Crystal record: LiTcF6 (Fm-3m)

The starting structure is a guess, made by putting other elements into another crystal's structure, and relaxing or resizing it with learned potentials.

How was it computed?
Structure relaxed by r2SCAN in our DFT code. Also run on that structure: RPA@r2SCAN (VASP). Relaxed separately: PBEsol (our DFT code).

Computing times, on virtual CPUs of a shared AMD EPYC server
Method | k-points | One run
r2SCAN (our DFT code) | 9×9×9 | 21 s on 1 CPU
r2SCAN (VASP) | 9×9×9 | not given
PBEsol (our DFT code) | 9×9×9 | 15 s on 1 CPU
MS1 (VASP) | 9×9×9 | not given
rSCAN (VASP) | 9×9×9 | not given
RPA@r2SCAN (VASP) | n/a | not given
PBEsol+DMFT (w2dynamics) | 10×10×10 | not given
One run is the wall time to compute the 8-atom cell from scratch, at fixed geometry with those k-points, plus any analysis of its bands, orbitals and charges, which differs between methods. The RPA's time for a cell covers about twenty starts of its program, on the primitive cell and several k-meshes, which count as one run. DMFT's k-points and times are for primitive cells, which can have fewer atoms, and one run covers its bands and all the iterations of its loop.

The RPA's numerical error is about 5 meV per atom in a crystal with a clear gap and 15 in one without, or at times three times that, so it doesn't resolve smaller differences. The density of states is a broadened average over interpolated bands, and can be 20% or more from the value at the Fermi level itself.

Where are the atoms?
The crystal is cubic (Fm-3m). Its primitive cell in extended XYZ format, in Å:
8
Lattice="2.7285 1.5753 4.4557 -2.7285 1.5753 4.4557 0 -3.1506 4.4557" pbc="T T T"
Li 0 0 0
F 0 -1.528 5.603
F 0 1.528 7.764
F -1.323 0.764 5.603
F 1.323 -0.764 7.764
F 1.323 0.764 5.603
F -1.323 -0.764 7.764
Tc 0 0 6.684

What does the calculation predict?
Method | Formation energy (eV/atom) | Volume per atom (Å³) | Bulk modulus (GPa) | Density of states at E_F (states/eV per atom)
r2SCAN | −2.435 | 14.36 | n/a | 1.70
PBEsol | −2.276 | 14.58 | 33 | 1.69
RPA@r2SCAN | −2.269 | n/a | n/a | n/a

It has no band gap in r2SCAN, and the states at the Fermi level are mainly Tc d and F p. The hybrid HSE06 in our DFT code has no result, as its electronic state failed the program's own checks. The hybrid HSE06 in the program VASP has no result, as it failed a test of convergence. Dynamical mean-field theory (PBEsol+DMFT in w2dynamics; U = 4.2 eV and J = 0.58 eV on Tc d; a static U of 12 eV on F p) describes the paramagnet at 600 K. Such results depend on U and J, and a gap is typically 0.6 eV off. The paramagnet is an insulator, whose states are 71% Tc d just below the gap and 79% just above. It has a gap of about 0.5 eV and unscreened d moments of up to 1.8 μB.

What is known of its stability?
At 0 K, r2SCAN finds it unstable, with imaginary vibration at the zone centre (down to 30i cm⁻¹), though PBEsol finds no imaginary vibration at the zone centre.